Relaxed structures: I4/mmm Mn2Au(110) on Fm-3m Al(100)

6 cells of Mn2Au(110) on 15 of Al(100), with [001] along [011]; the film is strained by +0.3% and −0.2% in the plane and +0.0% along its normal. The learned potential PET-MAD placed the film on the substrate, for up to three pairs of terminations. DFT then relaxed up to 6 Å on each side of the interface, with the rest of the substrate held and the rest of the film rigid, and the same atoms of each slab alone.

The interface (90 Al, 30 Au and 60 Mn atoms), relaxed in r2SCAN+rVV10:
180
Lattice="8.4381 0 0 0 14.0635 0 0 0 35.84" pbc="T T F"
Al 1.404 1.403 7.086
Al 4.217 1.403 7.086
Al 7.029 1.403 7.086
Al 1.404 4.216 7.086
Al 4.217 4.216 7.086
Al 7.029 4.216 7.086
Al 1.404 7.028 7.086
Al 4.217 7.028 7.086
Al 7.029 7.028 7.086
Al 1.404 9.841 7.086
Al 4.217 9.841 7.086
Al 7.029 9.841 7.086
Al 1.404 12.654 7.086
Al 4.217 12.654 7.086
Al 7.029 12.654 7.086
Al 2.81 2.811 9.116
Al 5.623 2.811 9.116
Al 8.435 2.811 9.116
Al 2.81 5.624 9.116
Al 5.623 5.624 9.116
Al 8.435 5.624 9.116
Al 2.81 8.436 9.116
Al 5.623 8.436 9.116
Al 8.435 8.436 9.116
Al 2.81 11.249 9.116
Al 5.623 11.249 9.116
Al 8.435 11.249 9.116
Al 2.81 14.062 9.116
Al 5.623 14.062 9.116
Al 8.435 14.062 9.116
Al 1.406 1.406 11.129
Al 4.219 1.406 11.129
Al 7.031 1.406 11.129
Al 1.406 4.219 11.129
Al 4.219 4.219 11.129
Al 7.031 4.219 11.129
Al 1.406 7.032 11.129
Al 4.219 7.032 11.129
Al 7.031 7.032 11.129
Al 1.406 9.844 11.129
Al 4.219 9.844 11.129
Al 7.031 9.844 11.129
Al 1.406 12.657 11.129
Al 4.219 12.657 11.129
Al 7.031 12.657 11.129
Al 0.005 2.805 13.102
Al 2.811 2.804 13.101
Al 5.628 2.805 13.091
Al 0 5.625 13.093
Al 2.812 5.624 13.093
Al 5.625 5.624 13.082
Al 0.006 8.445 13.101
Al 2.811 8.445 13.101
Al 5.627 8.444 13.09
Al 0.002 11.265 13.123
Al 2.814 11.264 13.123
Al 5.627 11.264 13.111
Al 0.002 14.048 13.124
Al 2.814 14.048 13.123
Al 5.628 14.048 13.111
Al 4.228 1.398 15.044
Al 7.029 1.401 15.046
Al 1.407 4.22 15.046
Al 4.23 4.213 15.026
Al 7.026 4.218 15.027
Al 1.411 7.028 15.044
Al 4.229 7.03 15.026
Al 7.025 7.034 15.025
Al 4.228 9.847 15.044
Al 7.029 9.849 15.043
Al 1.41 1.388 15.065
Al 1.409 9.859 15.064
Al 1.411 12.655 15.138
Al 4.238 12.654 15.144
Al 7.023 12.656 15.145
Al 2.848 0.067 17.123
Al 5.636 0.135 17.142
Al 8.425 0.068 17.124
Al 2.864 5.612 17.079
Al 5.639 5.626 17.082
Al 8.415 5.639 17.079
Al 5.636 11.107 17.141
Al 2.847 11.177 17.123
Al 8.425 11.176 17.124
Al 1.428 2.837 17.336
Al 4.196 2.837 17.308
Al 7.102 2.846 17.308
Al 1.43 8.409 17.334
Al 4.194 8.403 17.307
Al 7.1 8.408 17.306
Au 1.425 0.899 19.264
Au 1.425 5.617 19.264
Au 1.425 10.338 19.265
Au 5.644 12.65 19.318
Mn 4.221 0.916 19.405
Mn 7.067 0.916 19.404
Au 5.645 3.283 19.391
Mn 4.223 5.618 19.414
Mn 7.066 5.616 19.414
Au 5.646 7.951 19.388
Mn 4.222 10.32 19.404
Mn 7.067 10.32 19.404
Mn 2.859 12.65 19.435
Mn 8.431 12.65 19.435
Mn 0.015 3.285 19.52
Mn 2.837 3.286 19.519
Mn 0.015 7.948 19.517
Mn 2.837 7.949 19.517
Mn 0.019 0.932 21.72
Mn 2.833 0.931 21.72
Au 5.645 0.93 21.737
Mn 0.019 5.617 21.723
Mn 2.833 5.617 21.723
Au 5.645 5.617 21.738
Mn 0.019 10.303 21.72
Mn 2.833 10.303 21.72
Au 5.645 10.304 21.737
Mn 4.237 12.649 21.737
Mn 7.053 12.649 21.736
Au 1.427 3.276 21.794
Mn 4.231 3.275 21.77
Mn 7.06 3.275 21.771
Au 1.426 7.959 21.793
Mn 4.231 7.959 21.769
Mn 7.06 7.96 21.769
Au 1.426 12.649 21.753
Au 1.426 0.93 24.091
Mn 4.222 0.93 24.091
Mn 7.069 0.93 24.091
Mn 0.003 3.274 24.091
Mn 2.85 3.274 24.091
Au 5.645 3.274 24.091
Au 1.426 5.618 24.091
Mn 4.222 5.618 24.091
Mn 7.069 5.618 24.091
Mn 0.003 7.962 24.091
Mn 2.85 7.962 24.091
Au 5.645 7.962 24.091
Au 1.426 10.306 24.091
Mn 4.222 10.306 24.091
Mn 7.069 10.306 24.091
Mn 0.003 12.649 24.091
Mn 2.85 12.649 24.091
Au 5.645 12.649 24.091
Mn 0.003 0.93 26.427
Mn 2.85 0.93 26.427
Au 5.645 0.93 26.427
Au 1.426 3.274 26.427
Mn 4.222 3.274 26.427
Mn 7.069 3.274 26.427
Mn 0.003 5.618 26.427
Mn 2.85 5.618 26.427
Au 5.645 5.618 26.427
Au 1.426 7.962 26.427
Mn 4.222 7.962 26.427
Mn 7.069 7.962 26.427
Mn 0.003 10.306 26.427
Mn 2.85 10.306 26.427
Au 5.645 10.306 26.427
Au 1.426 12.649 26.427
Mn 4.222 12.649 26.427
Mn 7.069 12.649 26.427
Au 1.426 0.93 28.764
Mn 4.222 0.93 28.764
Mn 7.069 0.93 28.764
Mn 0.003 3.274 28.764
Mn 2.85 3.274 28.764
Au 5.645 3.274 28.764
Au 1.426 5.618 28.764
Mn 4.222 5.618 28.764
Mn 7.069 5.618 28.764
Mn 0.003 7.962 28.764
Mn 2.85 7.962 28.764
Au 5.645 7.962 28.764
Au 1.426 10.306 28.764
Mn 4.222 10.306 28.764
Mn 7.069 10.306 28.764
Mn 0.003 12.649 28.764
Mn 2.85 12.649 28.764
Au 5.645 12.649 28.764

The strained slab of I4/mmm Mn2Au(110) alone (30 Au and 60 Mn atoms), relaxed in r2SCAN+rVV10:
90
Lattice="8.4381 0 0 0 14.0635 0 0 0 22.4" pbc="T T F"
Au 1.427 0.932 6.542
Mn 4.228 0.932 6.528
Mn 7.065 0.932 6.528
Mn 0.008 3.276 6.528
Mn 2.846 3.276 6.528
Au 5.646 3.276 6.542
Au 1.427 5.62 6.542
Mn 4.228 5.62 6.528
Mn 7.065 5.62 6.528
Mn 0.008 7.963 6.528
Mn 2.846 7.963 6.528
Au 5.646 7.963 6.542
Au 1.427 10.307 6.542
Mn 4.228 10.307 6.528
Mn 7.065 10.307 6.528
Mn 0.008 12.651 6.528
Mn 2.846 12.651 6.528
Au 5.646 12.651 6.542
Mn 0.001 0.932 8.854
Mn 2.854 0.932 8.854
Au 5.646 0.932 8.872
Au 1.427 3.276 8.872
Mn 4.22 3.276 8.854
Mn 7.073 3.276 8.854
Mn 0.001 5.62 8.854
Mn 2.854 5.62 8.854
Au 5.646 5.62 8.872
Au 1.427 7.964 8.872
Mn 4.22 7.963 8.854
Mn 7.073 7.963 8.854
Mn 0.001 10.307 8.854
Mn 2.854 10.307 8.854
Au 5.646 10.307 8.872
Au 1.427 12.651 8.872
Mn 4.22 12.651 8.854
Mn 7.073 12.651 8.854
Au 1.427 0.932 11.2
Mn 4.223 0.932 11.2
Mn 7.07 0.932 11.2
Mn 0.004 3.276 11.2
Mn 2.851 3.276 11.2
Au 5.646 3.276 11.2
Au 1.427 5.62 11.2
Mn 4.223 5.62 11.2
Mn 7.07 5.62 11.2
Mn 0.004 7.963 11.2
Mn 2.851 7.963 11.2
Au 5.646 7.963 11.2
Au 1.427 10.307 11.2
Mn 4.223 10.307 11.2
Mn 7.07 10.307 11.2
Mn 0.004 12.651 11.2
Mn 2.851 12.651 11.2
Au 5.646 12.651 11.2
Mn 0.004 0.932 13.537
Mn 2.851 0.932 13.537
Au 5.646 0.932 13.537
Au 1.427 3.276 13.537
Mn 4.223 3.276 13.537
Mn 7.07 3.276 13.537
Mn 0.004 5.62 13.537
Mn 2.851 5.62 13.537
Au 5.646 5.62 13.537
Au 1.427 7.963 13.537
Mn 4.223 7.963 13.537
Mn 7.07 7.963 13.537
Mn 0.004 10.307 13.537
Mn 2.851 10.307 13.537
Au 5.646 10.307 13.537
Au 1.427 12.651 13.537
Mn 4.223 12.651 13.537
Mn 7.07 12.651 13.537
Au 1.427 0.932 15.874
Mn 4.223 0.932 15.874
Mn 7.07 0.932 15.874
Mn 0.004 3.276 15.874
Mn 2.851 3.276 15.874
Au 5.646 3.276 15.874
Au 1.427 5.62 15.874
Mn 4.223 5.62 15.874
Mn 7.07 5.62 15.874
Mn 0.004 7.963 15.874
Mn 2.851 7.963 15.874
Au 5.646 7.963 15.874
Au 1.427 10.307 15.874
Mn 4.223 10.307 15.874
Mn 7.07 10.307 15.874
Mn 0.004 12.651 15.874
Mn 2.851 12.651 15.874
Au 5.646 12.651 15.874
